Relaxed surfaces of AgBI4 (I-4)

Miller indices refer to the conventional cell with roughly a = 6.3 Å, c = 11.0 Å. A slab's termination, or an adsorbate's site, needn't be the most stable one. Unless it was free, the lattice is the bulk crystal's, which may come from another functional.

A (112) slab (5 Ag, 5 B and 20 I atoms), relaxed in r2SCAN with the first 14 atoms held:
30
Lattice="7.0086 0 0 0 9.1449 0 0 0 31.4458" pbc="T T F"
Ag 4.026 4.572 11.615
B 0.521 6.859 11.615
I 0.265 6.693 13.85
I 3.697 0.426 14.131
I 3.481 4.147 14.381
I 6.718 2.452 14.495
Ag 1.042 0 15.081
B 4.547 2.286 15.081
I 4.291 2.121 17.315
I 0.714 4.998 17.596
I 0.498 8.719 17.847
I 3.735 7.024 17.96
Ag 5.068 4.572 18.546
B 1.564 6.859 18.546
I 2.778 0.377 7.213
I 2.485 4.086 7.266
I 5.753 2.562 7.482
B 3.573 2.342 8.062
Ag 0.427 0.67 8.661
I 3.32 2.154 10.318
I 6.68 5.015 10.645
I 6.4 8.709 10.945
I 2.681 7.044 11.029
I 1.295 6.768 20.787
I 4.817 0.435 20.941
Ag 2.042 0.289 21.195
I 4.434 4.131 21.291
I 0.689 2.581 21.774
B 5.453 2.269 22.117
I 4.971 2.067 24.246

A (123) slab (5 Ag, 5 B and 20 I atoms), relaxed in r2SCAN with the first 12 atoms held:
30
Lattice="7.0086 0 0 -2.9831 14.1483 0 0 0 26.7002" pbc="T T F"
B 4.547 8.347 11.647
I 1.82 13.242 11.68
I -1.612 10.384 12.112
I 2.375 8.33 12.255
I -1.396 6.715 12.781
Ag 1.042 1.698 13.327
I 1.82 4.376 13.92
B 1.564 13.629 13.887
I 5.397 1.518 14.352
I -0.608 13.612 14.495
I 2.629 11.997 15.02
Ag 5.068 6.979 15.567
I 1.142 2.725 7.151
B 0.648 3.059 9.265
I 4.776 7.916 9.44
I 5.407 2.849 9.652
Ag 4.055 5.213 9.705
I 1.277 5.131 9.943
I 1.656 1.465 10.533
Ag 1.112 10.645 11.841
B 1.576 4.774 16.15
I -1.288 9.675 16.216
I 2.37 6.864 16.523
I -0.626 4.749 16.701
I 2.617 3.25 17.357
Ag 1.601 11.509 17.537
B -1.534 10.065 18.455
I -0.781 12.202 18.764
I 3.303 9.961 19.084
I -0.415 8.603 19.653
